Relaxed structures from a DFT study of these cases:
- solid Ru(C5H4Me)(CO)2I; molecular crystal, 2 formula units per primitive cell
- gaseous Ru(C5H4Me)(CO)2I; 2 formula units per primitive cell

They can include metastable forms, forms that only their symmetry keeps from distorting, and reference structures, such as a clean host or a free molecule. Many lattices were held, and may come from another functional.

The crystal (RuC8H7O2I), relaxed in rev-vdW-DF2 with the lattice free:
{"group": "P-1", "cell": {"a": 6.913, "b": 7.452, "c": 9.993, "alpha": 92.95, "beta": 95.59, "gamma": 107.99}, "sites": [["C", "2i", 0.1526, 0.1432, 0.3152], ["C", "2i", 0.1732, 0.0704, 0.1838], ["C", "2i", 0.184, 0.3419, 0.3126], ["C", "2i", 0.2135, 0.2255, 0.099], ["C", "2i", 0.2188, 0.3921, 0.1776], ["C", "2i", 0.2482, 0.582, 0.1267], ["C", "2i", 0.3678, 0.8346, 0.8272], ["C", "2i", 0.4004, 0.7727, 0.5677], ["H", "2i", 0.096, 0.5993, 0.102], ["H", "2i", 0.122, 0.0617, 0.4025], ["H", "2i", 0.1545, 0.9237, 0.1523], ["H", "2i", 0.1768, 0.437, 0.3968], ["H", "2i", 0.2358, 0.2181, 0.9926], ["H", "2i", 0.3256, 0.5948, 0.0349], ["H", "2i", 0.3372, 0.6964, 0.2034], ["I", "2i", 0.2438, 0.3748, 0.7093], ["O", "2i", 0.2813, 0.9105, 0.8933], ["O", "2i", 0.3214, 0.8046, 0.4674], ["Ru", "2i", 0.4721, 0.2729, 0.2697]]}

A free molecule (8 C, 7 H, 1 I, 2 O and 1 Ru atoms), relaxed in rev-vdW-DF2:
19
pbc="F F F"
H 0.969 2.756 -0.402
H -0.745 2.852 0.057
H -0.281 2.915 -1.666
H 0.856 -2.149 -1.593
H -1.756 -2.002 -0.895
H 1.902 0.359 -1.436
H -2.315 0.597 -0.308
O 2.604 -2.215 1.783
O -1.586 -1.979 2.904
I 0.783 1.286 2.653
C 1.674 -1.601 1.452
C -0.886 -1.456 2.137
C -0.046 2.455 -0.691
C 0.326 -1.251 -1.287
C -1.053 -1.173 -0.918
C 0.878 0.075 -1.208
C -1.349 0.201 -0.612
C -0.163 0.973 -0.812
Ru 0.189 -0.646 0.842
